Relaxed crystal structures

TiSnO4 (I41md), relaxed in r2SCAN+rVV10:
{"group": "I4_1md", "cell": {"a": 6.599, "c": 6.171}, "sites": [["Ti", "4a", 0, 0, 0], ["Sn", "4a", 0, 0, 0.5022], ["O", "8b", 0, 0.3031, 0.0137], ["O", "8b", 0, 0.3067, 0.4912]]}
